Relaxed surfaces of Nd4Si2O7Se3 (I41/amd)

Miller indices refer to the conventional cell with roughly a = 12.1 Å, c = 14.5 Å. A slab's termination, or an adsorbate's site, needn't be the most stable one. Unless it was free, the lattice is the bulk crystal's, which may come from another functional.

A (321) slab (64 Nd, 112 O, 48 Se and 32 Si atoms), relaxed in r2SCAN with the first 130 atoms held:
256
Lattice="11.2197 0 0 0.8985 28.9494 0 0 0 30.6835" pbc="T T F"
O 8.062 19.868 11.995
O 5.94 3.596 12.137
Se 6.984 6.852 12.264
Se 1.823 21.327 12.264
O 8.549 3.326 12.428
O 9.323 25.466 12.371
O 11.187 9.752 12.463
O 8.103 10.076 12.504
Se 3.254 17.649 12.476
O 2.493 10.119 12.641
Si 1.444 13.708 12.583
Nd 3.823 2.353 12.73
Se 3.294 5.304 12.744
Nd 11.575 24.427 12.706
Nd 4.196 11.972 12.84
Si 6.692 20.278 12.775
O 5.71 24.605 12.78
O 5.577 9.875 12.859
Se 0.881 27.353 13.026
Nd 9.557 8.127 13.096
O 1.054 15.16 13.247
Nd 4.268 22.754 13.224
Si 5.749 26.199 13.198
Se 6.081 0.533 13.294
Nd 3.947 8.176 13.256
O 9.666 15.547 13.335
O 9.326 0.984 13.362
O 10.134 22.649 13.386
Nd 7.549 14.187 13.549
O 6.521 21.708 13.536
O 2.836 0.2 13.605
Si 6.949 10.395 13.61
Nd 8.864 18.044 13.749
Nd 7.922 23.806 13.659
Si 8.938 2.505 13.797
O 1.832 12.7 13.803
O 10.265 20.141 13.872
Nd 9.237 27.663 13.859
O 6.561 11.916 14.046
O 6.652 19.2 14.022
Se 9.806 12.367 14.113
O 7.12 26.303 14.073
Nd 0.721 4.724 14.152
Si 11.036 15.651 14.21
Nd 1.298 19.095 14.184
O 4.512 26.69 14.16
Nd 6.331 4.773 14.311
Se 4.685 14.497 14.382
O 10.31 3.025 14.549
Nd 0.471 0.928 14.568
O 11.076 17.244 14.628
Si 10.094 21.572 14.633
Se 1.374 7.596 14.664
Nd 0.844 10.547 14.678
Nd 5.211 17.423 14.702
O 2.175 2.781 14.766
Si 4.122 28.141 14.825
O 7.785 2.824 14.903
O 4.7 3.148 14.945
Se 2.312 24.201 14.932
O 7.338 9.574 14.979
O 7.463 16.384 15.037
Se 8.904 6.048 15.144
Se 3.743 20.523 15.144
O 9.947 9.304 15.27
O 8.723 21.981 15.413
Se 3.708 10.763 15.54
Se 9.767 25.237 15.54
O 11.207 14.901 15.647
O 11.332 21.711 15.704
O 2.751 28.138 15.739
Se 5.139 7.085 15.751
O 10.886 28.462 15.78
Si 3.328 3.144 15.859
O 5.276 28.504 15.917
Nd 2.24 13.863 15.981
Nd 6.606 20.738 16.006
Se 6.077 23.69 16.02
Nd 6.081 1.408 16.116
Si 8.576 9.714 16.051
O 7.594 14.041 16.055
O 8.36 28.261 16.135
Se 2.765 16.789 16.302
Nd 1.12 26.512 16.372
O 2.939 4.596 16.523
Nd 6.153 12.19 16.5
Si 7.634 15.635 16.474
Nd 6.73 26.562 16.532
O 0.331 4.983 16.61
Se 8.864 18.919 16.57
O 0.889 19.369 16.638
O 0.798 12.085 16.662
Nd 9.433 3.623 16.825
O 8.405 11.144 16.812
Nd 9.806 13.242 16.935
O 5.619 18.585 16.881
Si 9.732 28.78 16.886
Nd 10.749 7.48 17.024
O 3.716 2.136 17.078
O 0.93 9.577 17.148
Nd 11.121 17.099 17.134
Si 11.721 20.891 17.073
O 8.446 1.352 17.321
O 8.537 8.636 17.297
O 9.005 15.739 17.349
Se 0.471 1.803 17.389
O 6.396 16.126 17.436
Nd 3.504 23.109 17.427
Si 1.701 5.087 17.485
Nd 3.182 8.531 17.459
Nd 9.114 23.159 17.587
Se 6.57 3.933 17.658
Nd 3.254 19.313 17.843
O 1.873 21.41 17.825
O 1.741 6.68 17.904
Si 0.759 11.008 17.909
Se 4.157 25.981 17.939
Nd 7.095 6.859 17.978
O 4.958 21.167 18.042
Nd 3.627 28.932 17.953
Si 6.007 17.577 18.101
Se 4.196 13.637 18.208
O 10.568 21.209 18.179
O 7.483 21.533 18.221
O 9.348 5.82 18.313
O 10.121 27.96 18.255
Se 5.627 9.959 18.419
Se 11.687 24.434 18.419
O 1.51 27.69 18.546
O 10.608 11.417 18.689
Nd 2.28 25.681 8.321
O 11.705 24.015 8.421
O 3.604 23.953 8.541
Se 4.789 27.183 8.668
Se 3.902 9.835 8.784
Se 10.436 3.629 8.921
Se 0.73 15.836 8.927
O 3.685 13.799 8.983
O 6.615 6.974 9.23
Se 1.188 28.297 9.268
Si 4.059 1.977 9.364
O 2.971 6.516 9.398
O 6.684 14.049 9.4
Se 8.496 22.841 9.387
Nd 1.794 13.084 9.474
O 11.78 20.512 9.521
Nd 1.998 22.412 9.511
Si 10.46 23.988 9.488
Nd 8.626 6.033 9.58
O 3.494 20.146 9.67
Se 9.472 8.763 9.846
Si 3.159 8.057 9.939
Nd 1.648 18.598 9.858
O 10.185 25.553 9.913
O 3.684 3.462 9.954
Nd 5.429 24.703 10.01
O 7.279 4.27 10.134
Nd 1.638 4.716 10.093
O 7.464 11.409 10.113
Nd 5.211 5.575 10.327
Nd 6.526 9.137 10.338
Nd 4.821 14.866 10.446
O 7.541 26.051 10.353
O 0.957 11.046 10.5
Si 7.106 12.944 10.46
Nd 6.916 28.424 10.577
O 3.992 0.976 10.705
O 7.455 1.655 10.663
O 11.185 23.191 10.741
O 1.796 8.443 10.799
O 4.515 22.348 10.843
Nd 9.702 0.922 10.907
Si 4.214 20.773 10.921
Si 9.046 26.178 10.915
O 4.406 7.864 11.012
Nd 9.904 15.338 10.972
Nd 10.132 20.942 11.226
Se 2.761 25.069 11.21
O 9.207 27.808 11.186
Si 7.28 3.151 11.307
Nd 9.741 11.376 11.283
O 8.495 13.448 11.278
Nd 3.275 28.087 11.352
Si 1.326 9.847 11.507
O 11.425 13.484 11.503
O 5.888 13.066 11.607
O 2.789 13.636 11.626
Se 10.78 18.099 11.574
Se 10.77 5.828 11.724
Se 0.981 2.221 11.836
Se 7.073 16.565 11.765
O 5.336 20.087 11.824
O 5.479 27.017 11.815
Se 5.571 0.115 18.847
O 1.972 4.268 18.868
O 2.114 11.199 18.86
Se 11.597 14.72 18.918
Se 7.9 25.457 18.96
Se 7.89 13.186 19.11
O 4.662 17.649 19.057
O 1.562 18.219 19.076
O 7.245 17.802 19.181
Si 6.125 21.439 19.176
Nd 4.176 3.198 19.332
O 10.175 17.838 19.405
Nd 8.929 19.909 19.4
Si 11.39 28.134 19.376
O 9.464 3.478 19.497
Se 4.689 6.217 19.473
Nd 8.538 10.344 19.457
Nd 8.766 15.948 19.712
O 3.045 23.421 19.672
Nd 8.069 1.414 19.776
Si 9.624 5.108 19.768
O 2.936 8.937 19.841
Si 3.237 10.512 19.763
O 7.485 8.095 19.943
O 5.655 22.843 19.885
O 10.317 0.681 20.02
O 2.561 1.36 19.978
Nd 0.535 2.862 20.107
Nd 2.63 16.42 20.237
Si 11.564 18.341 20.223
O 6.494 20.24 20.184
O 11.129 5.234 20.331
Nd 0.925 22.148 20.345
Nd 2.24 25.71 20.357
O 11.392 27.016 20.549
O 11.206 19.876 20.571
Nd 5.812 26.569 20.59
Nd 2.021 6.582 20.674
Si 4.291 23.229 20.744
O 3.766 27.823 20.729
O 8.485 5.732 20.771
Nd 5.803 12.688 20.826
Se 9.198 22.522 20.838
O 3.956 11.139 21.013
Nd 10.044 25.252 21.104
Si 8.21 7.298 21.195
Nd 5.452 8.873 21.172
O 6.891 10.773 21.162
Nd 5.657 18.201 21.21
Si 2.493 0.359 21.319
Se 10.174 8.444 21.297
O 0.767 17.237 21.284
O 4.479 24.77 21.285
Se 6.263 2.988 21.415
O 0.836 24.311 21.453
O 3.766 17.486 21.701
Se 6.721 15.449 21.757
Se 8.235 27.656 21.763
Se 3.548 21.451 21.9
Se 2.661 4.103 22.015
O 3.847 7.332 22.142
O 6.966 7.27 22.263
Nd 5.171 5.604 22.363
